Relaxed structures: Pm-3m HoRh(100) on F-43m AlSb(100)

13 cells of HoRh(100) on 8 of AlSb(100), with [02-3] along [001]; the film is strained by +1.4% and +1.4% in the plane and −1.3% along its normal. The learned potential PET-MAD placed the film on the substrate, for up to three pairs of terminations. DFT then relaxed up to 6 Å on each side of the interface, with the rest of the substrate held and the rest of the film rigid, and the same atoms of each slab alone.

The interface (64 Al, 52 Ho, 52 Rh and 64 Sb atoms), relaxed in r2SCAN+rVV10:
232
Lattice="8.7189 8.7189 0 -8.7189 8.7189 0 0 0 50.4" pbc="T T F"
Sb 2.084 4.363 6.888
Sb -2.275 8.722 6.888
Sb 6.444 8.722 6.888
Sb 2.084 13.082 6.888
Al 2.192 2.814 8.902
Al 2.196 5.917 8.896
Al -2.167 7.173 8.902
Al 6.552 7.173 8.902
Al -2.163 10.276 8.896
Al 6.556 10.276 8.896
Al 2.192 11.533 8.902
Al 2.197 14.636 8.896
Sb 0.013 2.181 10.298
Sb -4.346 6.54 10.298
Sb 4.373 6.54 10.298
Sb 0.017 6.556 10.291
Sb -4.342 10.915 10.291
Sb 0.013 10.9 10.298
Sb 4.377 10.915 10.291
Sb 0.017 15.274 10.291
Al -0.022 4.369 11.842
Al -4.381 8.729 11.842
Al 4.338 8.729 11.842
Al -0.022 13.088 11.842
Al -4.339 4.366 11.854
Al -8.699 8.725 11.854
Al 0.02 8.725 11.854
Al -4.339 13.085 11.854
Sb -2.18 4.359 13.382
Sb 2.18 4.359 13.382
Sb -6.539 8.719 13.382
Sb -2.18 8.719 13.382
Sb 2.18 8.719 13.382
Sb 6.539 8.719 13.382
Sb -2.18 13.078 13.382
Sb 2.18 13.078 13.382
Al -2.18 2.18 14.924
Al 2.18 2.18 14.924
Al -6.539 6.539 14.924
Al -2.18 6.539 14.924
Al 2.18 6.539 14.924
Al 6.539 6.539 14.924
Al -2.18 10.899 14.924
Al 2.18 10.899 14.924
Sb 0 2.18 16.465
Sb -4.359 6.539 16.465
Sb 0 6.539 16.465
Sb 4.359 6.539 16.465
Sb -4.359 10.899 16.465
Sb 0 10.899 16.465
Sb 4.359 10.899 16.465
Sb 0 15.258 16.465
Al 0 0 18.006
Al -4.359 4.359 18.006
Al 0 4.359 18.006
Al 4.359 4.359 18.006
Al -4.359 8.719 18.006
Al 0 8.719 18.006
Al 4.359 8.719 18.006
Al 0 13.078 18.006
Sb -2.18 4.359 19.547
Sb 2.18 4.359 19.547
Sb -6.539 8.719 19.547
Sb -2.18 8.719 19.547
Sb 2.18 8.719 19.547
Sb 6.539 8.719 19.547
Sb -2.18 13.078 19.547
Sb 2.18 13.078 19.547
Al -2.18 2.18 21.089
Al 2.18 2.18 21.089
Al -6.539 6.539 21.089
Al -2.18 6.539 21.089
Al 2.18 6.539 21.089
Al 6.539 6.539 21.089
Al -2.18 10.899 21.089
Al 2.18 10.899 21.089
Sb 0 2.18 22.63
Sb -4.359 6.539 22.63
Sb 0 6.539 22.63
Sb 4.359 6.539 22.63
Sb -4.359 10.899 22.63
Sb 0 10.899 22.63
Sb 4.359 10.899 22.63
Sb 0 15.258 22.63
Al 0 0 24.171
Al -4.359 4.359 24.171
Al 0 4.359 24.171
Al 4.359 4.359 24.171
Al -4.359 8.719 24.171
Al 0 8.719 24.171
Al 4.359 8.719 24.171
Al 0 13.078 24.171
Sb -2.18 4.359 25.713
Sb 2.18 4.359 25.713
Sb -6.539 8.719 25.713
Sb -2.18 8.719 25.713
Sb 2.18 8.719 25.713
Sb 6.539 8.719 25.713
Sb -2.18 13.078 25.713
Sb 2.18 13.078 25.713
Al -2.156 6.504 27.196
Al -2.193 10.923 27.184
Al 2.064 15.266 27.201
Al -2.059 2.205 27.311
Al 2.058 2.178 27.257
Al 6.441 6.508 27.295
Al 2.225 6.561 27.346
Al 2.217 10.895 27.299
Sb -4.385 6.262 28.515
Sb -4.361 10.479 28.563
Sb -0.055 11.134 28.726
Sb -0.07 7.047 28.768
Sb 4.462 10.965 28.803
Sb -0.094 15.139 28.827
Sb 0.08 2.495 29.025
Sb 4.346 6.515 29.197
Al -4.192 8.337 30.149
Al 7.989 8.775 30.081
Sb -2.441 12.682 30.299
Al 2.015 5.774 30.435
Al 5.067 8.981 30.446
Al 3.704 13.267 30.435
Al -1.418 8.895 30.533
Sb 1.757 9.362 30.475
Al -5.867 11.538 30.604
Al 0.774 13.076 30.56
Sb -1.582 4.861 30.716
Sb -6.752 7.954 30.703
Rh -3.443 10.444 31.261
Rh 5.36 11.633 31.304
Rh 0.926 1.445 31.404
Rh 0.235 7.147 31.489
Rh -0.427 10.964 31.48
Rh 4.029 4.72 31.616
Rh 3.345 7.628 31.616
Rh -2.785 7.112 31.747
Rh 0.878 4.198 31.804
Rh 2.462 11.563 31.83
Rh -1.075 14.146 32.012
Rh 6.751 8.826 32.14
Rh 2.192 14.486 32.052
Ho -0.802 2.281 33.277
Ho 5.482 6.736 33.323
Ho -5.131 8.11 33.349
Ho -4.44 4.695 33.404
Ho 4.605 10.069 33.378
Ho -2.58 12.157 33.413
Ho 0.208 16.304 33.374
Ho 2.129 6.017 33.488
Ho -1.896 8.94 33.452
Ho 1.372 9.383 33.465
Ho -5.986 11.41 33.492
Ho -1.172 5.596 33.583
Ho 0.751 12.784 33.585
Rh 4.144 4.755 35.118
Rh -3.255 6.823 35.12
Rh 3.438 8.088 35.116
Rh 6.785 8.815 35.119
Rh -7.281 9.481 35.135
Rh -3.931 10.138 35.138
Rh 2.785 11.45 35.144
Rh -1.246 14.227 35.141
Rh 2.176 14.864 35.126
Rh -2.588 3.452 35.178
Rh 0.757 4.072 35.154
Rh 0.113 7.487 35.168
Rh -0.573 10.807 35.176
Ho -0.569 2.099 36.767
Ho -4.593 4.781 36.767
Ho -1.24 5.452 36.767
Ho 2.114 6.123 36.767
Ho 5.467 6.793 36.767
Ho -5.264 8.135 36.767
Ho -1.911 8.806 36.767
Ho 1.443 9.476 36.767
Ho 4.796 10.147 36.767
Ho -5.935 11.488 36.767
Ho -2.581 12.159 36.767
Ho 0.772 12.83 36.767
Ho 0.102 16.183 36.767
Rh -2.581 3.44 38.432
Rh 0.772 4.111 38.432
Rh 4.126 4.781 38.432
Rh -3.252 6.793 38.432
Rh 0.102 7.464 38.432
Rh 3.455 8.135 38.432
Rh 6.808 8.806 38.432
Rh -7.276 9.476 38.432
Rh -3.922 10.147 38.432
Rh -0.569 10.818 38.432
Rh 2.784 11.488 38.432
Rh -1.24 14.171 38.432
Rh 2.114 14.842 38.432
Ho -0.567 2.102 40.12
Ho -4.591 4.785 40.12
Ho -1.238 5.455 40.12
Ho 2.116 6.126 40.12
Ho 5.469 6.797 40.12
Ho -5.262 8.138 40.12
Ho -1.908 8.809 40.12
Ho 1.445 9.48 40.12
Ho 4.799 10.15 40.12
Ho -5.932 11.492 40.12
Ho -2.579 12.162 40.12
Ho 0.774 12.833 40.12
Ho 0.104 16.186 40.12
Rh -2.584 3.439 41.896
Rh 0.769 4.109 41.896
Rh 4.122 4.78 41.896
Rh -3.255 6.792 41.896
Rh 0.098 7.463 41.896
Rh 3.452 8.133 41.896
Rh 6.805 8.804 41.896
Rh -7.279 9.475 41.896
Rh -3.926 10.145 41.896
Rh -0.572 10.816 41.896
Rh 2.781 11.487 41.896
Rh -1.243 14.169 41.896
Rh 2.11 14.84 41.896
Ho -0.572 2.1 43.45
Ho -4.596 4.783 43.45
Ho -1.242 5.454 43.45
Ho 2.111 6.124 43.45
Ho 5.465 6.795 43.45
Ho -5.266 8.136 43.45
Ho -1.913 8.807 43.45
Ho 1.44 9.478 43.45
Ho 4.794 10.149 43.45
Ho -5.937 11.49 43.45
Ho -2.584 12.161 43.45
Ho 0.77 12.831 43.45
Ho 0.099 16.185 43.45

The strained slab of Pm-3m HoRh(100) alone (52 Ho and 52 Rh atoms), relaxed in r2SCAN+rVV10:
104
Lattice="8.7189 8.7189 0 -8.7189 8.7189 0 0 0 25.6" pbc="T T F"
Rh -2.574 3.447 7.273
Rh 0.78 4.118 7.272
Rh 4.134 4.789 7.273
Rh -3.244 6.802 7.272
Rh 0.108 7.472 7.272
Rh 3.463 8.143 7.272
Rh 6.815 8.814 7.273
Rh -7.269 9.484 7.272
Rh -3.914 10.155 7.273
Rh -0.562 10.825 7.273
Rh 2.792 11.496 7.272
Rh -1.233 14.178 7.273
Rh 2.121 14.85 7.272
Ho -0.562 2.107 8.475
Ho -4.585 4.79 8.474
Ho -1.232 5.46 8.474
Ho 2.121 6.131 8.473
Ho 5.475 6.802 8.474
Ho -5.256 8.143 8.474
Ho -1.903 8.813 8.475
Ho 1.45 9.484 8.474
Ho 4.804 10.155 8.475
Ho -5.927 11.496 8.474
Ho -2.573 12.167 8.475
Ho 0.78 12.837 8.474
Ho 0.109 16.191 8.474
Rh -2.573 3.449 10.238
Rh 0.781 4.12 10.238
Rh 4.134 4.791 10.238
Rh -3.243 6.803 10.238
Rh 0.11 7.473 10.238
Rh 3.463 8.144 10.238
Rh 6.817 8.815 10.238
Rh -7.267 9.485 10.238
Rh -3.914 10.156 10.238
Rh -0.561 10.827 10.238
Rh 2.793 11.497 10.238
Rh -1.231 14.18 10.238
Rh 2.122 14.851 10.238
Ho -0.56 2.109 11.791
Ho -4.584 4.791 11.791
Ho -1.23 5.462 11.791
Ho 2.123 6.133 11.791
Ho 5.476 6.803 11.791
Ho -5.254 8.145 11.791
Ho -1.901 8.816 11.791
Ho 1.452 9.486 11.791
Ho 4.806 10.157 11.791
Ho -5.925 11.498 11.791
Ho -2.572 12.169 11.791
Ho 0.782 12.84 11.791
Ho 0.111 16.193 11.791
Rh -2.572 3.45 13.456
Rh 0.782 4.121 13.456
Rh 4.135 4.791 13.456
Rh -3.242 6.803 13.456
Rh 0.111 7.474 13.456
Rh 3.464 8.145 13.456
Rh 6.818 8.816 13.456
Rh -7.266 9.486 13.456
Rh -3.913 10.157 13.456
Rh -0.56 10.828 13.456
Rh 2.794 11.498 13.456
Rh -1.23 14.181 13.456
Rh 2.123 14.852 13.456
Ho -0.558 2.112 15.145
Ho -4.582 4.795 15.145
Ho -1.228 5.465 15.145
Ho 2.125 6.136 15.145
Ho 5.479 6.807 15.145
Ho -5.252 8.148 15.145
Ho -1.899 8.819 15.145
Ho 1.454 9.49 15.145
Ho 4.808 10.16 15.145
Ho -5.923 11.502 15.145
Ho -2.57 12.172 15.145
Ho 0.784 12.843 15.145
Ho 0.113 16.196 15.145
Rh -2.575 3.449 16.92
Rh 0.778 4.119 16.92
Rh 4.132 4.79 16.92
Rh -3.246 6.802 16.92
Rh 0.108 7.473 16.92
Rh 3.461 8.143 16.92
Rh 6.814 8.814 16.92
Rh -7.27 9.485 16.92
Rh -3.916 10.155 16.92
Rh -0.563 10.826 16.92
Rh 2.79 11.497 16.92
Rh -1.234 14.18 16.92
Rh 2.12 14.85 16.92
Ho -0.562 2.11 18.475
Ho -4.586 4.793 18.475
Ho -1.233 5.464 18.475
Ho 2.12 6.134 18.475
Ho 5.474 6.805 18.475
Ho -5.257 8.146 18.475
Ho -1.904 8.817 18.475
Ho 1.45 9.488 18.475
Ho 4.803 10.159 18.475
Ho -5.928 11.5 18.475
Ho -2.574 12.171 18.475
Ho 0.779 12.841 18.475
Ho 0.108 16.195 18.475

The interface (64 Al, 52 Ho, 52 Rh and 64 Sb atoms), relaxed in r2SCAN+rVV10:
232
Lattice="8.7189 8.7189 0 -8.7189 8.7189 0 0 0 48" pbc="T T F"
Sb -1.899 4.371 6.563
Sb 1.915 4.372 6.558
Sb -6.259 8.73 6.563
Sb -2.444 8.731 6.558
Sb 2.46 8.73 6.563
Sb 6.275 8.731 6.558
Sb -1.899 13.09 6.563
Sb 1.915 13.091 6.558
Al 0.007 0.039 7.296
Al -4.352 4.399 7.296
Al 4.367 4.398 7.296
Al 0.007 8.758 7.296
Al -2.176 2.189 8.144
Al -6.535 6.549 8.144
Al 2.184 6.549 8.144
Al -2.163 6.553 8.143
Al -6.523 10.913 8.143
Al -2.176 10.908 8.144
Al 2.196 10.913 8.143
Al -2.163 15.272 8.143
Sb 0.01 2.143 9.735
Sb -4.349 6.503 9.735
Sb 4.37 6.503 9.735
Sb 0.01 6.577 9.741
Sb -4.35 10.936 9.741
Sb 0.01 10.862 9.735
Sb 4.369 10.936 9.741
Sb 0.01 15.296 9.741
Al 0 0 11.274
Al -4.359 4.359 11.274
Al 0 4.359 11.274
Al 4.359 4.359 11.274
Al -4.359 8.719 11.274
Al 0 8.719 11.274
Al 4.359 8.719 11.274
Al 0 13.078 11.274
Sb -2.18 4.359 12.815
Sb 2.18 4.359 12.815
Sb -6.539 8.719 12.815
Sb -2.18 8.719 12.815
Sb 2.18 8.719 12.815
Sb 6.539 8.719 12.815
Sb -2.18 13.078 12.815
Sb 2.18 13.078 12.815
Al -2.18 2.18 14.356
Al 2.18 2.18 14.356
Al -6.539 6.539 14.356
Al -2.18 6.539 14.356
Al 2.18 6.539 14.356
Al 6.539 6.539 14.356
Al -2.18 10.899 14.356
Al 2.18 10.899 14.356
Sb 0 2.18 15.897
Sb -4.359 6.539 15.897
Sb 0 6.539 15.897
Sb 4.359 6.539 15.897
Sb -4.359 10.899 15.897
Sb 0 10.899 15.897
Sb 4.359 10.899 15.897
Sb 0 15.258 15.897
Al 0 0 17.439
Al -4.359 4.359 17.439
Al 0 4.359 17.439
Al 4.359 4.359 17.439
Al -4.359 8.719 17.439
Al 0 8.719 17.439
Al 4.359 8.719 17.439
Al 0 13.078 17.439
Sb -2.18 4.359 18.98
Sb 2.18 4.359 18.98
Sb -6.539 8.719 18.98
Sb -2.18 8.719 18.98
Sb 2.18 8.719 18.98
Sb 6.539 8.719 18.98
Sb -2.18 13.078 18.98
Sb 2.18 13.078 18.98
Al -2.18 2.18 20.521
Al 2.18 2.18 20.521
Al -6.539 6.539 20.521
Al -2.18 6.539 20.521
Al 2.18 6.539 20.521
Al 6.539 6.539 20.521
Al -2.18 10.899 20.521
Al 2.18 10.899 20.521
Sb 0 2.18 22.063
Sb -4.359 6.539 22.063
Sb 0 6.539 22.063
Sb 4.359 6.539 22.063
Sb -4.359 10.899 22.063
Sb 0 10.899 22.063
Sb 4.359 10.899 22.063
Sb 0 15.258 22.063
Al 0 0 23.604
Al -4.359 4.359 23.604
Al 0 4.359 23.604
Al 4.359 4.359 23.604
Al -4.359 8.719 23.604
Al 0 8.719 23.604
Al 4.359 8.719 23.604
Al 0 13.078 23.604
Sb -2.172 8.703 24.996
Sb -2.166 4.323 25.14
Sb 2.181 8.392 25.138
Sb -2.137 13.259 25.101
Sb -6.543 8.665 25.173
Sb 6.464 8.899 25.21
Sb 2.156 13.04 25.153
Sb 2.218 4.393 25.316
Al 1.942 10.671 26.386
Al -1.946 10.939 26.363
Al -1.97 6.59 26.535
Al -6.216 6.47 26.698
Al 6.472 6.699 26.78
Al -6.428 10.864 26.781
Al 6.234 11.084 27
Sb 0.451 7.051 27.767
Sb -3.968 10.171 27.851
Al 2.38 4.715 28.205
Sb -0.116 10.505 28.198
Sb 3.819 10.95 28.218
Sb -0.021 15.946 28.176
Sb -0.369 1.413 28.28
Al -0.984 4.627 28.403
Sb -3.842 6.187 28.42
Sb -3.417 13.304 28.362
Al 1.045 13.098 28.493
Al 4.53 7.903 28.624
Al -6.171 8.898 28.782
Rh -6.439 6.531 29.077
Rh 1.703 2.47 29.233
Rh -3.034 3.831 29.225
Rh 6.537 6.691 29.46
Rh 6.059 9.741 29.535
Rh -1.1 12.57 29.586
Rh -3.869 8.423 29.828
Rh 0.701 5.435 29.867
Rh -0.018 8.481 29.891
Rh 3.724 5.979 29.961
Rh 3.19 9.313 30.118
Rh -4.226 11.425 30.098
Rh 2.771 12.559 30.069
Ho -1.637 6.631 31.149
Ho -0.848 3.281 31.165
Ho 8.492 8.682 31.161
Ho -2.099 10.073 31.196
Ho 1.12 10.778 31.294
Ho 0.443 14.13 31.278
Ho -4.87 5.993 31.433
Ho 2.464 3.978 31.496
Ho 1.798 7.361 31.495
Ho 5.177 8.003 31.531
Ho 4.63 11.298 31.506
Ho -2.888 13.447 31.509
Ho -5.6 9.406 31.586
Rh 0.41 5.312 33.033
Rh -3.505 8.046 33.027
Rh -0.242 8.685 33.031
Rh -0.843 12.074 33.045
Rh 1.057 1.966 33.066
Rh -2.818 4.683 33.068
Rh -6.955 7.344 33.068
Rh 6.622 10.005 33.054
Rh -4.187 11.383 33.144
Rh 2.473 12.736 33.087
Rh -1.473 15.454 33.069
Rh 3.811 6.003 33.165
Rh 3.113 9.372 33.153
Ho -0.868 3.329 34.708
Ho 2.485 3.999 34.708
Ho -4.892 6.011 34.708
Ho -1.539 6.682 34.708
Ho 1.814 7.353 34.708
Ho 5.168 8.024 34.708
Ho 8.521 8.694 34.708
Ho -5.563 9.365 34.708
Ho -2.21 10.036 34.708
Ho 1.144 10.706 34.708
Ho 4.497 11.377 34.708
Ho -2.88 13.389 34.708
Ho 0.473 14.06 34.708
Rh 1.144 1.987 36.374
Rh -2.88 4.67 36.374
Rh 0.473 5.341 36.374
Rh 3.826 6.011 36.374
Rh -6.904 7.353 36.374
Rh -3.551 8.024 36.374
Rh -0.198 8.694 36.374
Rh 3.156 9.365 36.374
Rh 6.509 10.036 36.374
Rh -4.222 11.377 36.374
Rh -0.868 12.048 36.374
Rh 2.485 12.718 36.374
Rh -1.539 15.401 36.374
Ho -0.866 3.332 38.062
Ho 2.487 4.003 38.062
Ho -4.89 6.015 38.062
Ho -1.537 6.686 38.062
Ho 1.817 7.356 38.062
Ho 5.17 8.027 38.062
Ho 8.523 8.698 38.062
Ho -5.561 9.368 38.062
Ho -2.208 10.039 38.062
Ho 1.146 10.71 38.062
Ho 4.499 11.38 38.062
Ho -2.878 13.392 38.062
Ho 0.475 14.063 38.062
Rh 1.14 1.986 39.837
Rh -2.884 4.669 39.837
Rh 0.47 5.339 39.837
Rh 3.823 6.01 39.837
Rh -6.908 7.351 39.837
Rh -3.554 8.022 39.837
Rh -0.201 8.693 39.837
Rh 3.152 9.363 39.837
Rh 6.506 10.034 39.837
Rh -4.225 11.375 39.837
Rh -0.872 12.046 39.837
Rh 2.482 12.717 39.837
Rh -1.542 15.399 39.837
Ho -0.871 3.33 41.392
Ho 2.482 4.001 41.392
Ho -4.895 6.013 41.392
Ho -1.542 6.684 41.392
Ho 1.812 7.354 41.392
Ho 5.165 8.025 41.392
Ho 8.519 8.696 41.392
Ho -5.566 9.366 41.392
Ho -2.212 10.037 41.392
Ho 1.141 10.708 41.392
Ho 4.495 11.379 41.392
Ho -2.883 13.39 41.392
Ho 0.47 14.061 41.392

The interface (64 Al, 52 Ho, 52 Rh and 64 Sb atoms), relaxed in r2SCAN+rVV10:
232
Lattice="8.7189 8.7189 0 -8.7189 8.7189 0 0 0 50.4" pbc="T T F"
Sb -1.899 4.371 7.379
Sb 1.915 4.372 7.373
Sb -6.259 8.73 7.379
Sb -2.444 8.731 7.373
Sb 2.46 8.73 7.379
Sb 6.275 8.731 7.373
Sb -1.899 13.09 7.379
Sb 1.915 13.091 7.373
Al 0.007 0.039 8.111
Al -4.352 4.399 8.111
Al 4.367 4.398 8.111
Al 0.007 8.758 8.111
Al -2.176 2.189 8.959
Al -6.535 6.549 8.959
Al 2.184 6.549 8.959
Al -2.163 6.553 8.959
Al -6.523 10.913 8.959
Al -2.176 10.908 8.959
Al 2.196 10.913 8.959
Al -2.163 15.272 8.959
Sb 0.01 2.143 10.551
Sb -4.349 6.503 10.551
Sb 4.37 6.503 10.551
Sb 0.01 6.577 10.557
Sb -4.35 10.936 10.557
Sb 0.01 10.862 10.551
Sb 4.369 10.936 10.557
Sb 0.01 15.296 10.557
Al 0 0 12.089
Al -4.359 4.359 12.089
Al 0 4.359 12.089
Al 4.359 4.359 12.089
Al -4.359 8.719 12.089
Al 0 8.719 12.089
Al 4.359 8.719 12.089
Al 0 13.078 12.089
Sb -2.18 4.359 13.63
Sb 2.18 4.359 13.63
Sb -6.539 8.719 13.63
Sb -2.18 8.719 13.63
Sb 2.18 8.719 13.63
Sb 6.539 8.719 13.63
Sb -2.18 13.078 13.63
Sb 2.18 13.078 13.63
Al -2.18 2.18 15.172
Al 2.18 2.18 15.172
Al -6.539 6.539 15.172
Al -2.18 6.539 15.172
Al 2.18 6.539 15.172
Al 6.539 6.539 15.172
Al -2.18 10.899 15.172
Al 2.18 10.899 15.172
Sb 0 2.18 16.713
Sb -4.359 6.539 16.713
Sb 0 6.539 16.713
Sb 4.359 6.539 16.713
Sb -4.359 10.899 16.713
Sb 0 10.899 16.713
Sb 4.359 10.899 16.713
Sb 0 15.258 16.713
Al 0 0 18.254
Al -4.359 4.359 18.254
Al 0 4.359 18.254
Al 4.359 4.359 18.254
Al -4.359 8.719 18.254
Al 0 8.719 18.254
Al 4.359 8.719 18.254
Al 0 13.078 18.254
Sb -2.18 4.359 19.795
Sb 2.18 4.359 19.795
Sb -6.539 8.719 19.795
Sb -2.18 8.719 19.795
Sb 2.18 8.719 19.795
Sb 6.539 8.719 19.795
Sb -2.18 13.078 19.795
Sb 2.18 13.078 19.795
Al -2.18 2.18 21.337
Al 2.18 2.18 21.337
Al -6.539 6.539 21.337
Al -2.18 6.539 21.337
Al 2.18 6.539 21.337
Al 6.539 6.539 21.337
Al -2.18 10.899 21.337
Al 2.18 10.899 21.337
Sb 0 2.18 22.878
Sb -4.359 6.539 22.878
Sb 0 6.539 22.878
Sb 4.359 6.539 22.878
Sb -4.359 10.899 22.878
Sb 0 10.899 22.878
Sb 4.359 10.899 22.878
Sb 0 15.258 22.878
Al 0 0 24.419
Al -4.359 4.359 24.419
Al 0 4.359 24.419
Al 4.359 4.359 24.419
Al -4.359 8.719 24.419
Al 0 8.719 24.419
Al 4.359 8.719 24.419
Al 0 13.078 24.419
Sb 6.565 8.694 25.948
Sb -6.554 8.774 25.94
Sb -2.193 8.757 25.939
Sb 2.196 8.773 25.916
Sb -2.169 13.1 25.939
Sb 2.171 4.376 25.951
Sb 2.191 13.033 25.989
Sb -2.212 4.226 26.068
Al -6.517 6.586 27.449
Al -2.305 6.562 27.448
Al 2.381 6.601 27.404
Al 2.124 2.223 27.52
Al -2.334 10.962 27.495
Al -2.093 15.247 27.505
Al 2.575 10.842 27.619
Al 6.276 10.674 27.726
Sb 0.057 10.634 28.733
Sb 0.102 6.527 28.918
Sb -0.07 2.009 29.119
Sb 4.502 6.661 29.102
Sb -4.404 7.251 29.089
Sb -4.471 11.234 29.058
Sb 0.104 15.395 29.189
Al -1.557 4.42 29.252
Al 4.387 9.853 29.345
Sb 3.878 12.845 29.407
Al -1.738 8.606 29.559
Al 0.932 12.801 29.947
Ho 4.103 4.401 31.539
Ho 6.865 8.495 31.514
Ho -2.72 2.939 31.587
Ho 0.647 3.879 31.611
Ho -7.315 9.299 31.581
Ho -3.897 9.637 31.596
Ho 2.328 14.711 31.64
Ho -3.045 6.231 31.662
Ho 3.519 7.836 31.707
Ho 2.767 11.118 31.729
Ho -1.296 13.984 31.697
Ho -0.644 10.562 31.78
Ho 0.173 7.236 31.891
Rh 0.764 12.671 33.047
Rh -0.573 1.76 33.235
Rh -5.98 11.185 33.202
Rh -2.628 11.899 33.236
Rh 0.105 15.972 33.248
Rh -1.184 5.114 33.344
Rh 2.146 5.79 33.264
Rh 5.506 6.55 33.275
Rh -5.271 7.887 33.318
Rh 4.839 9.79 33.333
Rh 4.173 13.208 33.319
Rh -1.918 8.459 33.358
Rh 1.451 9.203 33.359
Ho 4.137 4.487 34.933
Ho -2.571 3.132 34.965
Ho 0.792 3.807 34.967
Ho -3.253 6.496 34.991
Ho 3.47 7.832 35.003
Ho 6.835 8.507 34.958
Ho -7.273 9.201 34.962
Ho -3.926 9.872 34.954
Ho -0.571 10.547 35.011
Ho 2.786 11.212 35.003
Ho -1.228 13.89 34.983
Ho 2.112 14.57 34.965
Ho 0.121 7.167 35.07
Rh -0.56 1.809 36.636
Rh -1.23 5.162 36.636
Rh 2.123 5.833 36.636
Rh 5.477 6.503 36.636
Rh -5.254 7.845 36.636
Rh -1.901 8.515 36.636
Rh 1.453 9.186 36.636
Rh 4.806 9.857 36.636
Rh -5.925 11.198 36.636
Rh -2.572 11.869 36.636
Rh 0.782 12.54 36.636
Rh 4.135 13.21 36.636
Rh 0.111 15.893 36.636
Ho -2.572 3.15 38.302
Ho 0.782 3.821 38.302
Ho 4.135 4.491 38.302
Ho -3.242 6.503 38.302
Ho 0.111 7.174 38.302
Ho 3.465 7.845 38.302
Ho 6.818 8.515 38.302
Ho -7.266 9.186 38.302
Ho -3.913 9.857 38.302
Ho -0.56 10.527 38.302
Ho 2.794 11.198 38.302
Ho -1.23 13.881 38.302
Ho 2.123 14.552 38.302
Rh -0.562 1.806 39.924
Rh -1.233 5.16 39.924
Rh 2.121 5.83 39.924
Rh 5.474 6.501 39.924
Rh -5.257 7.842 39.924
Rh -1.903 8.513 39.924
Rh 1.45 9.184 39.924
Rh 4.804 9.854 39.924
Rh -5.927 11.196 39.924
Rh -2.574 11.866 39.924
Rh 0.779 12.537 39.924
Rh 4.133 13.208 39.924
Rh 0.109 15.89 39.924
Ho -2.576 3.143 41.688
Ho 0.777 3.813 41.688
Ho 4.131 4.484 41.688
Ho -3.247 6.496 41.688
Ho 0.107 7.167 41.688
Ho 3.46 7.838 41.688
Ho 6.813 8.508 41.688
Ho -7.271 9.179 41.688
Ho -3.917 9.85 41.688
Ho -0.564 10.52 41.688
Ho 2.789 11.191 41.688
Ho -1.235 13.874 41.688
Ho 2.119 14.544 41.688
Rh -0.565 1.8 42.961
Rh -1.236 5.153 42.961
Rh 2.118 5.824 42.961
Rh 5.471 6.495 42.961
Rh -5.26 7.836 42.961
Rh -1.907 8.507 42.961
Rh 1.447 9.177 42.961
Rh 4.8 9.848 42.961
Rh -5.931 11.189 42.961
Rh -2.577 11.86 42.961
Rh 0.776 12.531 42.961
Rh 4.13 13.201 42.961
Rh 0.105 15.884 42.961

The strained slab of Pm-3m HoRh(100) alone (52 Ho and 52 Rh atoms), relaxed in r2SCAN+rVV10:
104
Lattice="8.7189 8.7189 0 -8.7189 8.7189 0 0 0 25.6" pbc="T T F"
Ho -2.569 3.162 7.253
Ho 0.785 3.832 7.253
Ho 4.138 4.503 7.253
Ho -3.239 6.515 7.253
Ho 0.114 7.186 7.253
Ho 3.468 7.856 7.253
Ho 6.821 8.527 7.253
Ho -7.263 9.198 7.253
Ho -3.91 9.868 7.253
Ho -0.557 10.539 7.253
Ho 2.797 11.21 7.253
Ho -1.227 13.892 7.253
Ho 2.126 14.563 7.253
Rh -0.557 1.819 8.728
Rh -1.227 5.173 8.728
Rh 2.126 5.843 8.728
Rh 5.479 6.514 8.728
Rh -5.252 7.856 8.728
Rh -1.898 8.526 8.728
Rh 1.455 9.197 8.728
Rh 4.809 9.868 8.728
Rh -5.922 11.209 8.728
Rh -2.569 11.88 8.728
Rh 0.785 12.55 8.728
Rh 4.138 13.221 8.728
Rh 0.114 15.904 8.728
Ho -2.568 3.161 10.515
Ho 0.785 3.832 10.515
Ho 4.138 4.502 10.515
Ho -3.239 6.514 10.515
Ho 0.114 7.185 10.515
Ho 3.468 7.856 10.515
Ho 6.821 8.526 10.515
Ho -7.263 9.197 10.515
Ho -3.91 9.868 10.515
Ho -0.557 10.539 10.515
Ho 2.797 11.209 10.515
Ho -1.227 13.892 10.515
Ho 2.126 14.563 10.515
Rh -0.557 1.819 12.142
Rh -1.227 5.173 12.142
Rh 2.126 5.843 12.142
Rh 5.48 6.514 12.142
Rh -5.251 7.855 12.142
Rh -1.898 8.526 12.142
Rh 1.456 9.197 12.142
Rh 4.809 9.867 12.142
Rh -5.922 11.209 12.142
Rh -2.569 11.879 12.142
Rh 0.785 12.55 12.142
Rh 4.138 13.221 12.142
Rh 0.114 15.903 12.142
Ho -2.569 3.16 13.807
Ho 0.785 3.831 13.807
Ho 4.138 4.502 13.807
Ho -3.239 6.514 13.807
Ho 0.114 7.184 13.807
Ho 3.467 7.855 13.807
Ho 6.821 8.526 13.807
Ho -7.263 9.197 13.807
Ho -3.91 9.867 13.807
Ho -0.557 10.538 13.807
Ho 2.797 11.209 13.807
Ho -1.227 13.891 13.807
Ho 2.126 14.562 13.807
Rh -0.559 1.816 15.429
Rh -1.23 5.17 15.429
Rh 2.124 5.841 15.429
Rh 5.477 6.511 15.429
Rh -5.254 7.853 15.429
Rh -1.9 8.523 15.429
Rh 1.453 9.194 15.429
Rh 4.807 9.865 15.429
Rh -5.924 11.206 15.429
Rh -2.571 11.877 15.429
Rh 0.783 12.547 15.429
Rh 4.136 13.218 15.429
Rh 0.112 15.901 15.429
Ho -2.573 3.153 17.194
Ho 0.78 3.824 17.194
Ho 4.134 4.494 17.194
Ho -3.244 6.507 17.194
Ho 0.11 7.177 17.194
Ho 3.463 7.848 17.194
Ho 6.816 8.519 17.194
Ho -7.268 9.189 17.194
Ho -3.914 9.86 17.194
Ho -0.561 10.531 17.194
Ho 2.792 11.201 17.194
Ho -1.232 13.884 17.194
Ho 2.122 14.555 17.194
Rh -0.562 1.81 18.467
Rh -1.233 5.164 18.467
Rh 2.121 5.834 18.467
Rh 5.474 6.505 18.467
Rh -5.257 7.846 18.467
Rh -1.904 8.517 18.467
Rh 1.45 9.188 18.467
Rh 4.803 9.858 18.467
Rh -5.928 11.2 18.467
Rh -2.574 11.87 18.467
Rh 0.779 12.541 18.467
Rh 4.133 13.212 18.467
Rh 0.109 15.895 18.467
